Relaxed structures from a DFT study of an adlayer of NO on Si-terminated hexagonal MoSi2(10-11)

They can include metastable forms and reference structures, such as a clean host or a free molecule. Learned potentials proposed many of the starting structures, and made any amorphous part.

A slab (Mo18N5O5Si42), relaxed in rev-vdW-DF2 with the first 27 atoms held:
70
Lattice="10.3614 0 0 -1.1248 10.3002 0 0 0 22.5" pbc="T T F"
Si 4.466 0.665 6
Si 9.451 2.389 6.018
Si 7.545 4.098 6
Si 2.169 5.822 6.018
Si 0.262 7.532 6
Si 5.248 9.255 6.018
Si 1.502 1.751 6.596
Si 4.58 5.184 6.596
Si 7.659 8.617 6.596
Si 7.383 1.099 7.139
Mo 5.476 2.832 7.148
Si 0.1 4.532 7.139
Mo 8.555 6.265 7.148
Si 3.179 7.965 7.139
Mo 1.273 9.699 7.148
Mo 9.818 0.487 7.717
Mo 2.536 3.92 7.717
Mo 5.614 7.354 7.717
Si 3.408 1.566 8.296
Mo 8.417 3.292 8.287
Si 6.487 4.999 8.296
Mo 1.134 6.726 8.287
Si -0.796 8.433 8.296
Mo 4.213 10.159 8.287
Si 0.491 2.657 8.839
Si 3.57 6.09 8.839
Si 6.649 9.524 8.839
Si 1.397 0.347 9.347
Si 6.337 2.112 9.403
Si 4.416 3.823 9.424
Si 9.478 5.51 9.389
Si 7.523 7.236 9.362
Si 2.197 8.973 9.431
Si 4.617 8.32 10.048
Si 8.75 1.474 10.067
Si 1.582 4.887 10.121
Mo 2.329 2.466 10.486
Si 7.388 4.242 10.477
Si 0.113 7.677 10.46
Si 4.296 0.828 10.593
Mo 5.393 5.926 10.575
Mo 8.536 9.39 10.556
Mo 2.51 7.092 11.127
Mo 6.733 0.239 11.153
Mo 9.838 3.691 11.182
Mo 8.362 6.449 11.501
Mo 5.246 3.106 11.638
Mo 1.063 9.88 11.616
Si 0.268 1.259 11.688
Si 0.238 5.926 12.177
Si 7.415 2.394 12.311
Si 6.748 8.143 12.31
Si 3.491 9.323 12.378
Si 1.451 3.495 12.725
Si 4.616 7.245 12.735
Si 3.99 4.867 12.787
Si 6.732 5.063 12.8
Si -0.778 8.374 12.774
Si 8.504 0.12 12.865
Si 3.354 2.159 12.947
O 1.67 6.248 13.098
N 9.684 1.4 13.239
O 8.889 2.726 13.17
N 3.017 0.434 13.289
N 2.303 4.893 13.364
N 7.346 9.008 13.887
O 3.053 10.096 13.86
N 4.648 5.981 14.053
O 6.078 5.714 14.233
O 8.726 8.673 14.232

A slab (Mo18N5O5Si42), relaxed in rev-vdW-DF2 with the first 27 atoms held:
70
Lattice="10.3614 0 0 -1.1248 10.3002 0 0 0 22.5" pbc="T T F"
Si 4.466 0.665 6
Si 9.451 2.389 6.018
Si 7.545 4.098 6
Si 2.169 5.822 6.018
Si 0.262 7.532 6
Si 5.248 9.255 6.018
Si 1.502 1.751 6.596
Si 4.58 5.184 6.596
Si 7.659 8.617 6.596
Si 7.383 1.099 7.139
Mo 5.476 2.832 7.148
Si 0.1 4.532 7.139
Mo 8.555 6.265 7.148
Si 3.179 7.965 7.139
Mo 1.273 9.699 7.148
Mo 9.818 0.487 7.717
Mo 2.536 3.92 7.717
Mo 5.614 7.354 7.717
Si 3.408 1.566 8.296
Mo 8.417 3.292 8.287
Si 6.487 4.999 8.296
Mo 1.134 6.726 8.287
Si -0.796 8.433 8.296
Mo 4.213 10.159 8.287
Si 0.491 2.657 8.839
Si 3.57 6.09 8.839
Si 6.649 9.524 8.839
Si 1.382 0.363 9.359
Si 6.339 2.098 9.399
Si 4.449 3.823 9.371
Si 9.48 5.524 9.43
Si 7.532 7.221 9.368
Si 2.154 8.993 9.407
Si 1.562 4.862 10.03
Si 4.563 8.333 10.023
Si 8.775 1.441 10.08
Mo 2.341 2.489 10.492
Si 7.406 4.251 10.482
Mo 8.528 9.329 10.534
Si 4.29 0.827 10.588
Mo 5.472 5.984 10.566
Si 0.101 7.659 10.556
Mo 2.5 7.063 11.049
Mo 9.841 3.651 11.148
Mo 6.747 0.23 11.205
Mo 5.227 3.066 11.549
Mo 1.023 9.888 11.637
Mo 8.412 6.434 11.675
Si 0.313 1.276 11.759
Si 6.426 8.152 11.861
Si 7.436 2.475 12.248
Si 3.561 4.87 12.324
Si 0.608 5.745 12.264
Si 3.478 9.246 12.341
Si 4.358 7.12 12.74
Si 1.587 3.516 12.753
Si 6.499 4.94 12.783
Si 8.433 0.152 12.952
Si 3.408 2.133 13.008
Si -0.89 8.68 12.976
O 8.914 2.761 13.138
N 3.056 0.403 13.289
N 9.646 1.425 13.258
N 9.462 6.926 13.352
O 7.015 8.012 13.548
N 4.262 5.746 13.839
O 0.322 6.364 13.828
O 3.078 10.03 13.829
N 7.912 9.094 13.901
O 5.627 5.359 14.195

A slab (Mo18N7O7Si42), relaxed in rev-vdW-DF2 with the first 27 atoms held:
74
Lattice="10.3614 0 0 -1.1248 10.3002 0 0 0 22.5" pbc="T T F"
Si 4.466 0.665 6
Si 9.451 2.389 6.018
Si 7.545 4.098 6
Si 2.169 5.822 6.018
Si 0.262 7.532 6
Si 5.248 9.255 6.018
Si 1.502 1.751 6.596
Si 4.58 5.184 6.596
Si 7.659 8.617 6.596
Si 7.383 1.099 7.139
Mo 5.476 2.832 7.148
Si 0.1 4.532 7.139
Mo 8.555 6.265 7.148
Si 3.179 7.965 7.139
Mo 1.273 9.699 7.148
Mo 9.818 0.487 7.717
Mo 2.536 3.92 7.717
Mo 5.614 7.354 7.717
Si 3.408 1.566 8.296
Mo 8.417 3.292 8.287
Si 6.487 4.999 8.296
Mo 1.134 6.726 8.287
Si -0.796 8.433 8.296
Mo 4.213 10.159 8.287
Si 0.491 2.657 8.839
Si 3.57 6.09 8.839
Si 6.649 9.524 8.839
Si 1.393 0.348 9.329
Si 4.479 3.758 9.328
Si 7.506 7.265 9.369
Si 6.382 2.093 9.466
Si 9.433 5.608 9.463
Si 2.172 8.996 9.469
Si 1.458 4.886 10.027
Si 8.729 1.492 10.098
Si 4.506 8.315 10.144
Si 4.348 0.777 10.53
Mo 2.365 2.502 10.523
Mo 5.41 5.905 10.464
Mo 8.583 9.447 10.518
Si 7.449 4.274 10.626
Si 0.123 7.773 10.61
Mo 2.457 6.962 11.011
Mo 9.89 3.693 11.093
Mo 6.717 0.113 11.215
Si 3.446 4.646 11.535
Mo 1.068 10.1 11.636
Si 0.271 1.354 11.683
Mo 5.412 3.026 11.7
Mo 8.253 6.552 11.682
Si 6.06 7.722 12.005
Si 0.688 5.978 12.498
Si 7.391 9.404 12.638
N 9.465 2.396 12.784
Si 3.299 1.963 12.881
Si 6.384 5.154 12.873
Si 3.814 9.759 12.927
N 5.204 6.494 12.966
N -0.746 6.88 13.04
Si 7.851 1.533 13.064
N 3.547 0.342 13.335
N 6.62 2.834 13.332
Si 3.45 6.937 13.263
Si -0.517 9.436 13.381
Si 1.132 3.657 13.495
N 1.471 5.295 13.932
O 3.787 8.44 13.938
O 2.398 2.739 14.026
O -0.282 2.892 14.046
O -0.818 7.877 14.037
N 8.612 0.135 14.052
O 6.86 4.039 14.107
O 10.056 0.131 14.432
O 2.728 5.866 14.396

A slab (Mo18N7O7Si42), relaxed in rev-vdW-DF2 with the first 27 atoms held:
74
Lattice="10.3614 0 0 -1.1248 10.3002 0 0 0 22.5" pbc="T T F"
Si 4.466 0.665 6
Si 9.451 2.389 6.018
Si 7.545 4.098 6
Si 2.169 5.822 6.018
Si 0.262 7.532 6
Si 5.248 9.255 6.018
Si 1.502 1.751 6.596
Si 4.58 5.184 6.596
Si 7.659 8.617 6.596
Si 7.383 1.099 7.139
Mo 5.476 2.832 7.148
Si 0.1 4.532 7.139
Mo 8.555 6.265 7.148
Si 3.179 7.965 7.139
Mo 1.273 9.699 7.148
Mo 9.818 0.487 7.717
Mo 2.536 3.92 7.717
Mo 5.614 7.354 7.717
Si 3.408 1.566 8.296
Mo 8.417 3.292 8.287
Si 6.487 4.999 8.296
Mo 1.134 6.726 8.287
Si -0.796 8.433 8.296
Mo 4.213 10.159 8.287
Si 0.491 2.657 8.839
Si 3.57 6.09 8.839
Si 6.649 9.524 8.839
Si 1.417 0.357 9.232
Si 6.366 2.084 9.408
Si 4.492 3.747 9.375
Si 9.395 5.597 9.405
Si 7.46 7.256 9.414
Si 2.222 8.965 9.43
Si 8.72 1.438 9.996
Si 1.459 4.857 9.99
Si 4.604 8.338 10.274
Mo 5.388 5.936 10.497
Si 0.062 7.669 10.523
Mo 8.613 9.377 10.499
Mo 2.354 2.475 10.597
Si 7.379 4.297 10.656
Si 4.305 0.723 10.908
Mo 6.777 0.228 11.049
Mo 9.822 3.707 11.02
Mo 2.403 7.002 11.171
Si 0.272 1.267 11.529
Mo 0.964 9.93 11.541
Si 3.488 4.582 11.595
Mo 8.308 6.507 11.701
Mo 5.612 2.883 11.802
Si 0.397 5.854 12.266
Si 7.144 9.055 12.477
N 9.623 2.235 12.708
Si 1.23 3.465 12.801
Si 5.922 7.04 12.757
Si 2.786 8.965 12.823
Si 8.046 1.303 12.98
Si 6.62 4.819 13.022
Si 3.315 6.559 13.336
N 9.53 6.598 13.28
N 6.901 2.559 13.394
N 2.785 4.155 13.375
Si 3.967 2.709 13.605
Si -0.393 9.214 13.613
N 1.288 9.453 13.558
O 4.187 8.968 13.784
N 7.57 10.159 13.837
O 0.183 2.646 13.852
N 4.644 7.544 13.962
O 7.349 3.716 14.119
O -0.796 7.688 14.182
O 3.042 5.266 14.37
O 8.919 10.227 14.412
O 3.589 1.72 14.721

A slab (Mo18N7O7Si42), relaxed in rev-vdW-DF2 with the first 27 atoms held:
74
Lattice="10.3614 0 0 -1.1248 10.3002 0 0 0 22.5" pbc="T T F"
Si 4.466 0.665 6
Si 9.451 2.389 6.018
Si 7.545 4.098 6
Si 2.169 5.822 6.018
Si 0.262 7.532 6
Si 5.248 9.255 6.018
Si 1.502 1.751 6.596
Si 4.58 5.184 6.596
Si 7.659 8.617 6.596
Si 7.383 1.099 7.139
Mo 5.476 2.832 7.148
Si 0.1 4.532 7.139
Mo 8.555 6.265 7.148
Si 3.179 7.965 7.139
Mo 1.273 9.699 7.148
Mo 9.818 0.487 7.717
Mo 2.536 3.92 7.717
Mo 5.614 7.354 7.717
Si 3.408 1.566 8.296
Mo 8.417 3.292 8.287
Si 6.487 4.999 8.296
Mo 1.134 6.726 8.287
Si -0.796 8.433 8.296
Mo 4.213 10.159 8.287
Si 0.491 2.657 8.839
Si 3.57 6.09 8.839
Si 6.649 9.524 8.839
Si 1.413 0.353 9.266
Si 4.467 3.802 9.343
Si 6.334 2.111 9.43
Si 7.515 7.222 9.358
Si 2.167 8.924 9.393
Si 9.441 5.57 9.474
Si 8.714 1.457 9.978
Si 1.497 4.862 10.033
Si 4.596 8.348 10.115
Mo 5.441 5.964 10.487
Mo 8.471 9.416 10.5
Si 4.325 0.733 10.573
Mo 2.352 2.489 10.572
Si 7.389 4.291 10.616
Si 0.088 7.713 10.605
Mo 9.841 3.584 11.078
Mo 6.774 0.289 11.238
Mo 2.566 7.037 11.151
Si 0.325 1.143 11.473
Mo 1.058 9.88 11.524
Mo 5.259 3.066 11.612
Mo 8.283 6.51 11.699
Si 3.32 4.683 11.826
Si 6.515 8.198 11.86
Si 7.697 2.462 12.353
Si 0.572 5.716 12.457
Si 3.532 1.623 12.714
Si 2.921 8.936 12.708
Si 8.782 0.165 12.761
N 9.631 2.034 12.787
Si 1.316 3.192 12.818
Si 4.42 6.839 12.864
Si 6.362 5.517 12.968
N -0.658 6.794 13.092
O 4.492 9.569 13.053
N 6.109 3.804 13.349
N 5.363 8.327 13.296
N 2.421 4.375 13.432
Si -0.151 9.319 13.736
O 7.375 3.213 13.828
N 1.673 9.727 13.763
O 0.197 2.482 13.878
O 1.492 5.419 13.888
O -0.099 7.648 14.027
N 8.442 9.587 14.007
O 3.219 0.785 14.181
O -0.842 10.252 14.922

A slab (Mo18N7O7Si42), relaxed in rev-vdW-DF2 with the first 27 atoms held:
74
Lattice="10.3614 0 0 -1.1248 10.3002 0 0 0 22.5" pbc="T T F"
Si 4.466 0.665 6
Si 9.451 2.389 6.018
Si 7.545 4.098 6
Si 2.169 5.822 6.018
Si 0.262 7.532 6
Si 5.248 9.255 6.018
Si 1.502 1.751 6.596
Si 4.58 5.184 6.596
Si 7.659 8.617 6.596
Si 7.383 1.099 7.139
Mo 5.476 2.832 7.148
Si 0.1 4.532 7.139
Mo 8.555 6.265 7.148
Si 3.179 7.965 7.139
Mo 1.273 9.699 7.148
Mo 9.818 0.487 7.717
Mo 2.536 3.92 7.717
Mo 5.614 7.354 7.717
Si 3.408 1.566 8.296
Mo 8.417 3.292 8.287
Si 6.487 4.999 8.296
Mo 1.134 6.726 8.287
Si -0.796 8.433 8.296
Mo 4.213 10.159 8.287
Si 0.491 2.657 8.839
Si 3.57 6.09 8.839
Si 6.649 9.524 8.839
Si 1.392 0.364 9.283
Si 4.466 3.793 9.343
Si 6.334 2.106 9.434
Si 7.512 7.229 9.351
Si 2.157 8.939 9.393
Si 9.42 5.588 9.454
Si 8.717 1.451 10.003
Si 1.496 4.868 10.015
Si 4.587 8.346 10.112
Mo 5.428 5.95 10.49
Mo 8.485 9.405 10.522
Si 4.333 0.742 10.577
Mo 2.337 2.491 10.59
Si 7.383 4.231 10.645
Si 0.07 7.704 10.578
Mo 9.846 3.637 11.036
Mo 2.549 7.059 11.142
Mo 6.765 0.249 11.24
Mo 1.04 9.91 11.523
Si 0.245 1.149 11.592
Mo 5.255 3.05 11.615
Mo 8.256 6.472 11.669
Si 3.321 4.696 11.79
Si 6.448 8.115 11.855
Si 7.788 2.309 12.469
Si 0.62 5.841 12.469
Si 3.512 1.654 12.725
N 9.648 2.253 12.728
Si 2.944 8.96 12.663
Si 1.288 3.298 12.806
Si 7.563 10.092 12.802
Si 4.376 6.808 12.889
Si 6.355 5.513 12.989
N -0.72 6.799 13.046
O 4.502 9.561 13.065
N 6.114 3.787 13.317
N 5.32 8.284 13.325
N 2.442 4.433 13.422
Si -0.032 9.286 13.632
O 7.341 3.194 13.837
N 1.724 9.748 13.76
O 0.157 2.647 13.883
O 1.517 5.488 13.901
O -0.556 7.751 14.066
O 3.25 0.808 14.199
N 8.049 10.23 14.42
O -0.907 10.222 14.685

A slab (Mo18N8O8Si42), relaxed in rev-vdW-DF2 with the first 27 atoms held:
76
Lattice="10.3614 0 0 -1.1248 10.3002 0 0 0 22.5" pbc="T T F"
Si 4.466 0.665 6
Si 9.451 2.389 6.018
Si 7.545 4.098 6
Si 2.169 5.822 6.018
Si 0.262 7.532 6
Si 5.248 9.255 6.018
Si 1.502 1.751 6.596
Si 4.58 5.184 6.596
Si 7.659 8.617 6.596
Si 7.383 1.099 7.139
Mo 5.476 2.832 7.148
Si 0.1 4.532 7.139
Mo 8.555 6.265 7.148
Si 3.179 7.965 7.139
Mo 1.273 9.699 7.148
Mo 9.818 0.487 7.717
Mo 2.536 3.92 7.717
Mo 5.614 7.354 7.717
Si 3.408 1.566 8.296
Mo 8.417 3.292 8.287
Si 6.487 4.999 8.296
Mo 1.134 6.726 8.287
Si -0.796 8.433 8.296
Mo 4.213 10.159 8.287
Si 0.491 2.657 8.839
Si 3.57 6.09 8.839
Si 6.649 9.524 8.839
Si 4.493 3.795 9.279
Si 7.538 7.258 9.327
Si 1.356 0.336 9.425
Si 6.367 2.067 9.427
Si 9.399 5.597 9.413
Si 2.175 9.034 9.445
Si 8.755 1.468 10.042
Si 1.452 4.867 10.024
Si 4.574 8.286 10.066
Mo 8.549 9.391 10.443
Mo 5.421 5.919 10.545
Si 0.063 7.639 10.547
Si 4.346 0.86 10.593
Mo 2.284 2.434 10.648
Si 7.367 4.141 10.563
Mo 9.822 3.729 10.996
Mo 2.494 7.052 11.003
Mo 6.81 0.15 11.126
Mo 8.225 6.408 11.546
Mo 5.228 3.053 11.553
Si 3.357 4.637 11.584
Si 0.125 1.284 11.822
Mo 1.21 9.873 11.826
Si 6.373 8.071 11.861
Si 3.776 9.399 12.344
Si 0.413 6.062 12.487
N 8.768 10.045 12.513
N 2.955 5.947 12.816
Si 7.718 2.008 12.924
N 9.496 2.473 12.875
Si 6.63 5.001 12.87
N 3.732 0.135 13.055
Si 0.577 3.504 13.193
N 9.469 6.929 13.201
N 5.276 7.566 13.221
N 6.531 3.292 13.414
Si 7.196 9.953 13.405
Si 9.364 8.614 13.515
O 1.716 5.805 13.643
O 0.53 9.146 13.615
Si 4.628 5.987 13.662
O 4.272 8.462 13.676
Si 4.198 2.487 13.775
O 3.741 0.893 14.196
N 1.707 2.758 14.218
O 7.825 0.971 14.258
O 7.945 8.834 14.409
O 2.942 3.364 14.519
O 5.647 2.962 14.565

A slab (Mo18N8O8Si42), relaxed in rev-vdW-DF2 with the first 27 atoms held:
76
Lattice="10.3614 0 0 -1.1248 10.3002 0 0 0 22.5" pbc="T T F"
Si 4.466 0.665 6
Si 9.451 2.389 6.018
Si 7.545 4.098 6
Si 2.169 5.822 6.018
Si 0.262 7.532 6
Si 5.248 9.255 6.018
Si 1.502 1.751 6.596
Si 4.58 5.184 6.596
Si 7.659 8.617 6.596
Si 7.383 1.099 7.139
Mo 5.476 2.832 7.148
Si 0.1 4.532 7.139
Mo 8.555 6.265 7.148
Si 3.179 7.965 7.139
Mo 1.273 9.699 7.148
Mo 9.818 0.487 7.717
Mo 2.536 3.92 7.717
Mo 5.614 7.354 7.717
Si 3.408 1.566 8.296
Mo 8.417 3.292 8.287
Si 6.487 4.999 8.296
Mo 1.134 6.726 8.287
Si -0.796 8.433 8.296
Mo 4.213 10.159 8.287
Si 0.491 2.657 8.839
Si 3.57 6.09 8.839
Si 6.649 9.524 8.839
Si 1.362 0.363 9.33
Si 4.491 3.793 9.265
Si 7.534 7.25 9.341
Si 6.378 2.063 9.415
Si 9.412 5.58 9.43
Si 2.153 9.006 9.44
Si 1.481 4.862 10.04
Si 8.749 1.44 10.065
Si 4.579 8.294 10.076
Mo 2.382 2.506 10.522
Mo 5.442 5.934 10.499
Mo 8.548 9.359 10.52
Si 4.365 0.86 10.598
Si 7.402 4.147 10.591
Si 0.121 7.681 10.602
Mo 9.851 3.676 11.022
Mo 2.525 7.054 11.008
Mo 6.789 0.142 11.167
Mo 5.252 3.042 11.51
Si 3.448 4.681 11.571
Mo 8.274 6.436 11.604
Si 0.224 1.312 11.741
Mo 0.969 9.963 11.652
Si 6.385 8.068 11.848
Si 3.566 9.241 12.301
Si 0.528 5.711 12.372
Si 6.54 5.079 12.832
N 3.037 5.933 12.83
Si 7.634 2.069 12.9
N 9.458 2.343 12.882
Si -0.76 8.837 13.028
N 2.353 10.269 13.055
N 5.239 7.56 13.164
N 9.547 6.4 13.255
Si 0.455 3.379 13.351
N 6.467 3.375 13.367
Si 6.653 10.082 13.524
O 1.784 5.668 13.57
Si 4.142 2.459 13.689
O 4.289 8.505 13.677
Si 4.614 6.063 13.846
N 8.355 9.705 13.818
O 3.774 0.839 14.076
O -0.462 7.539 14.056
O 7.453 1.172 14.323
N 1.643 2.648 14.308
O 5.537 3.068 14.486
O 2.889 3.278 14.481
O 7.282 8.83 14.462

A slab (Mo18N8O8Si42), relaxed in rev-vdW-DF2 with the first 27 atoms held:
76
Lattice="10.3614 0 0 -1.1248 10.3002 0 0 0 22.5" pbc="T T F"
Si 4.466 0.665 6
Si 9.451 2.389 6.018
Si 7.545 4.098 6
Si 2.169 5.822 6.018
Si 0.262 7.532 6
Si 5.248 9.255 6.018
Si 1.502 1.751 6.596
Si 4.58 5.184 6.596
Si 7.659 8.617 6.596
Si 7.383 1.099 7.139
Mo 5.476 2.832 7.148
Si 0.1 4.532 7.139
Mo 8.555 6.265 7.148
Si 3.179 7.965 7.139
Mo 1.273 9.699 7.148
Mo 9.818 0.487 7.717
Mo 2.536 3.92 7.717
Mo 5.614 7.354 7.717
Si 3.408 1.566 8.296
Mo 8.417 3.292 8.287
Si 6.487 4.999 8.296
Mo 1.134 6.726 8.287
Si -0.796 8.433 8.296
Mo 4.213 10.159 8.287
Si 0.491 2.657 8.839
Si 3.57 6.09 8.839
Si 6.649 9.524 8.839
Si 4.496 3.834 9.262
Si 7.559 7.237 9.347
Si 2.126 9.022 9.343
Si 1.348 0.383 9.384
Si 6.396 2.055 9.428
Si 9.4 5.495 9.447
Si 4.551 8.327 10
Si 1.396 4.897 10.121
Si 8.767 1.46 10.2
Si 4.318 0.793 10.541
Mo 2.452 2.541 10.505
Mo 8.552 9.345 10.47
Si 7.335 4.166 10.626
Si 0.07 7.607 10.591
Mo 5.371 5.976 10.665
Mo 2.505 7.145 10.965
Mo 6.709 0.127 11.179
Mo 9.781 3.61 11.181
Mo 5.134 3.025 11.485
Si 3.328 4.719 11.614
Mo 8.286 6.397 11.607
Mo 1.102 9.829 11.606
Si 6.594 8.197 11.685
Si 0.845 1.588 12.171
Si 3.584 9.256 12.295
N 2.82 5.931 12.833
Si 4.255 7.008 12.84
N 8.729 2.808 12.946
Si 9.258 9.278 12.851
Si 7.103 2.207 13.044
Si 6.329 5.252 13.009
Si 0.247 5.384 12.977
N 9.505 6.736 13.168
N 2.269 10.037 13.208
Si 3.649 2.363 13.501
N 5.963 3.536 13.451
Si 6.543 10.224 13.529
O 1.704 5.852 13.726
O -0.438 7.932 13.713
N 0.943 2.309 13.832
Si 9.911 3.412 14.049
N 8.217 9.999 14.043
O 3.653 0.766 14.094
O 2.197 2.988 14.114
O 7.131 8.847 14.297
O 7.003 1.183 14.377
O 4.818 3.28 14.361
O 5.017 7.157 14.361
N 5.753 5.987 14.468

A slab (Mo18N8O8Si42), relaxed in rev-vdW-DF2 with the first 27 atoms held:
76
Lattice="10.3614 0 0 -1.1248 10.3002 0 0 0 22.5" pbc="T T F"
Si 4.466 0.665 6
Si 9.451 2.389 6.018
Si 7.545 4.098 6
Si 2.169 5.822 6.018
Si 0.262 7.532 6
Si 5.248 9.255 6.018
Si 1.502 1.751 6.596
Si 4.58 5.184 6.596
Si 7.659 8.617 6.596
Si 7.383 1.099 7.139
Mo 5.476 2.832 7.148
Si 0.1 4.532 7.139
Mo 8.555 6.265 7.148
Si 3.179 7.965 7.139
Mo 1.273 9.699 7.148
Mo 9.818 0.487 7.717
Mo 2.536 3.92 7.717
Mo 5.614 7.354 7.717
Si 3.408 1.566 8.296
Mo 8.417 3.292 8.287
Si 6.487 4.999 8.296
Mo 1.134 6.726 8.287
Si -0.796 8.433 8.296
Mo 4.213 10.159 8.287
Si 0.491 2.657 8.839
Si 3.57 6.09 8.839
Si 6.649 9.524 8.839
Si 1.376 0.373 9.335
Si 4.486 3.801 9.279
Si 7.546 7.244 9.329
Si 6.358 2.053 9.421
Si 9.409 5.566 9.431
Si 2.15 9.026 9.386
Si 1.473 4.855 10.049
Si 4.534 8.33 10.025
Si 8.722 1.446 10.085
Mo 2.357 2.491 10.541
Mo 8.597 9.378 10.517
Si 4.316 0.801 10.61
Si 7.357 4.155 10.578
Mo 5.385 5.971 10.626
Si 0.091 7.671 10.57
Mo 9.819 3.672 11.046
Mo 2.469 7.056 10.984
Mo 6.733 0.132 11.229
Mo 5.221 2.997 11.49
Si 3.431 4.591 11.628
Mo 8.272 6.467 11.633
Mo 1.096 9.927 11.586
Si 6.49 8.138 11.659
Si 0.207 1.253 11.753
Si 3.537 9.219 12.336
Si 0.527 5.719 12.369
N 2.941 5.84 12.797
Si 7.605 2.069 12.926
N 9.444 2.286 12.898
Si 6.446 5.168 12.889
Si 4.293 7.008 12.871
Si 8.851 8.659 12.945
N 9.589 6.487 13.216
N 2.263 10.104 13.229
N 6.443 3.423 13.309
Si 0.427 3.342 13.354
O 1.747 5.692 13.602
Si 4.127 2.382 13.669
Si 6.384 10.076 13.658
O -0.424 7.726 13.85
O 3.755 0.791 14.139
N 8.002 9.603 14.092
N 1.63 2.628 14.301
O 7.306 1.248 14.358
O 5.493 3.102 14.414
O 2.872 3.242 14.43
N 5.902 5.81 14.417
O 5.028 6.826 14.435
O 6.747 8.78 14.654

A slab (Mo18N8O8Si42), relaxed in rev-vdW-DF2 with the first 27 atoms held:
76
Lattice="10.3614 0 0 -1.1248 10.3002 0 0 0 22.5" pbc="T T F"
Si 4.466 0.665 6
Si 9.451 2.389 6.018
Si 7.545 4.098 6
Si 2.169 5.822 6.018
Si 0.262 7.532 6
Si 5.248 9.255 6.018
Si 1.502 1.751 6.596
Si 4.58 5.184 6.596
Si 7.659 8.617 6.596
Si 7.383 1.099 7.139
Mo 5.476 2.832 7.148
Si 0.1 4.532 7.139
Mo 8.555 6.265 7.148
Si 3.179 7.965 7.139
Mo 1.273 9.699 7.148
Mo 9.818 0.487 7.717
Mo 2.536 3.92 7.717
Mo 5.614 7.354 7.717
Si 3.408 1.566 8.296
Mo 8.417 3.292 8.287
Si 6.487 4.999 8.296
Mo 1.134 6.726 8.287
Si -0.796 8.433 8.296
Mo 4.213 10.159 8.287
Si 0.491 2.657 8.839
Si 3.57 6.09 8.839
Si 6.649 9.524 8.839
Si 1.416 0.356 9.259
Si 6.343 2.114 9.42
Si 4.468 3.802 9.361
Si 7.511 7.212 9.367
Si 2.162 8.934 9.383
Si 9.438 5.572 9.479
Si 8.728 1.451 9.964
Si 1.495 4.87 10.034
Si 4.578 8.34 10.095
Mo 8.463 9.41 10.496
Si 4.325 0.737 10.556
Mo 2.353 2.492 10.566
Si 7.403 4.279 10.601
Mo 5.418 5.948 10.59
Si 0.066 7.707 10.614
Mo 9.849 3.578 11.077
Mo 2.518 7.075 11.122
Mo 6.768 0.286 11.19
Si 0.335 1.13 11.472
Mo 1.062 9.887 11.507
Mo 5.283 3.021 11.609
Mo 8.295 6.508 11.709
Si 3.346 4.7 11.809
Si 6.473 8.184 11.811
Si 7.755 2.381 12.328
Si 0.603 5.733 12.479
Si 8.793 0.085 12.724
Si 3.518 1.611 12.698
Si 2.92 9.006 12.697
N 9.681 2.017 12.757
Si 1.329 3.205 12.809
Si 4.319 6.976 12.817
Si 6.442 5.351 12.976
O 4.477 9.688 12.993
N -0.647 6.782 13.126
N 6.22 3.642 13.344
N 5.365 8.388 13.256
N 2.453 4.376 13.412
O 7.451 3.017 13.844
Si -0.145 9.331 13.784
N 1.655 9.753 13.775
O 0.223 2.47 13.864
O 1.545 5.423 13.898
O -0.048 7.657 14.019
N 8.457 9.561 13.999
N 5.101 5.955 14.089
O 3.171 0.816 14.185
O -0.866 10.243 14.966
O 4.798 5.586 15.231

A slab (Mo18N8O8Si42), relaxed in rev-vdW-DF2 with the first 27 atoms held:
76
Lattice="10.3614 0 0 -1.1248 10.3002 0 0 0 22.5" pbc="T T F"
Si 4.466 0.665 6
Si 9.451 2.389 6.018
Si 7.545 4.098 6
Si 2.169 5.822 6.018
Si 0.262 7.532 6
Si 5.248 9.255 6.018
Si 1.502 1.751 6.596
Si 4.58 5.184 6.596
Si 7.659 8.617 6.596
Si 7.383 1.099 7.139
Mo 5.476 2.832 7.148
Si 0.1 4.532 7.139
Mo 8.555 6.265 7.148
Si 3.179 7.965 7.139
Mo 1.273 9.699 7.148
Mo 9.818 0.487 7.717
Mo 2.536 3.92 7.717
Mo 5.614 7.354 7.717
Si 3.408 1.566 8.296
Mo 8.417 3.292 8.287
Si 6.487 4.999 8.296
Mo 1.134 6.726 8.287
Si -0.796 8.433 8.296
Mo 4.213 10.159 8.287
Si 0.491 2.657 8.839
Si 3.57 6.09 8.839
Si 6.649 9.524 8.839
Si 1.396 0.365 9.271
Si 7.51 7.214 9.349
Si 6.349 2.106 9.427
Si 4.467 3.788 9.357
Si 2.151 8.948 9.382
Si 9.42 5.586 9.458
Si 8.735 1.442 9.989
Si 1.495 4.874 10.017
Si 4.568 8.335 10.082
Mo 8.475 9.382 10.529
Si 4.337 0.754 10.562
Mo 2.341 2.494 10.582
Si 7.404 4.224 10.619
Mo 5.403 5.929 10.588
Si 0.057 7.696 10.589
Mo 9.856 3.629 11.039
Mo 2.507 7.094 11.117
Mo 6.772 0.251 11.198
Mo 1.042 9.916 11.505
Si 0.263 1.133 11.575
Mo 5.285 3.014 11.62
Mo 8.271 6.473 11.671
Si 3.348 4.705 11.776
Si 6.396 8.087 11.79
Si 7.863 2.191 12.476
Si 0.677 5.861 12.505
Si 2.96 9.041 12.637
Si 3.497 1.655 12.71
N 9.703 2.222 12.715
Si 1.302 3.308 12.793
Si 4.271 6.945 12.84
Si 7.558 10.003 12.796
Si 6.442 5.324 12.968
O 4.493 9.699 12.996
N -0.702 6.773 13.064
N 6.24 3.608 13.316
N 5.344 8.334 13.287
N 2.475 4.424 13.406
Si -0.027 9.287 13.617
N 1.721 9.773 13.755
O 0.195 2.623 13.874
O 7.414 2.979 13.882
O 1.593 5.493 13.925
N 5.085 5.902 14.081
O -0.55 7.754 14.06
O 3.206 0.84 14.195
N 8.045 10.237 14.402
O -0.915 10.217 14.667
O 4.806 5.541 15.229
